Relaxed crystal structures

ZnHfN2 (R-3m), relaxed in r2SCAN:
{"group": "R-3m", "cell": {"a": 3.326, "c": 17.271}, "sites": [["Zn", "3a", 0, 0, 0], ["Hf", "3b", 0, 0, 0.5], ["N", "6c", 0, 0, 0.1044]]}

Hf4Pd7Zn4 (P-43m), relaxed in r2SCAN:
{"group": "P-43m", "cell": {"a": 6.299}, "sites": [["Hf", "4e", 0.2403, 0.2403, 0.2403], ["Zn", "4e", 0.7494, 0.7494, 0.7494], ["Pd", "1b", 0.5, 0.5, 0.5], ["Pd", "3c", 0, 0.5, 0.5], ["Pd", "3d", 0.5, 0, 0]]}

ZnHfN2 (Pm), relaxed in r2SCAN:
{"group": "Pm", "cell": {"a": 5.648, "b": 3.308, "c": 8.232, "beta": 102.64}, "sites": [["N", "1a", 0.3333, 0, 0], ["N", "1b", 0.8332, 0.5, -0.001], ["Hf", "1a", 0.7117, 0, 0.1719], ["Hf", "1b", 0.2153, 0.5, 0.1559], ["N", "1a", 0.0923, 0, 0.2865], ["N", "1b", 0.5855, 0.5, 0.2845], ["Hf", "1a", 0.1863, 0, 0.5445], ["Zn", "1b", 0.6907, 0.5, 0.543], ["N", "1a", 0.8793, 0, 0.6264], ["N", "1b", 0.381, 0.5, 0.6338], ["Zn", "1a", 0.9436, 0, 0.8655], ["Zn", "1b", 0.4698, 0.5, 0.8745]]}

ZnHfN2 (C2/m), relaxed in r2SCAN:
{"group": "C2/m", "cell": {"a": 5.575, "b": 3.324, "c": 5.337, "beta": 92.49}, "sites": [["Zn", "2a", 0, 0, 0], ["Hf", "2d", 0, 0.5, 0.5], ["N", "4i", 0.1799, 0, 0.7124]]}

ZnHfN2 (R32), relaxed in r2SCAN:
{"group": "R32", "cell": {"a": 8.11, "c": 10.354}, "sites": [["Hf", "9d", 0.2556, 0, 0], ["N", "9d", 0.7537, 0, 0], ["Zn", "9e", 0.7492, 0, 0.5], ["N", "9e", 0.2544, 0, 0.5]]}
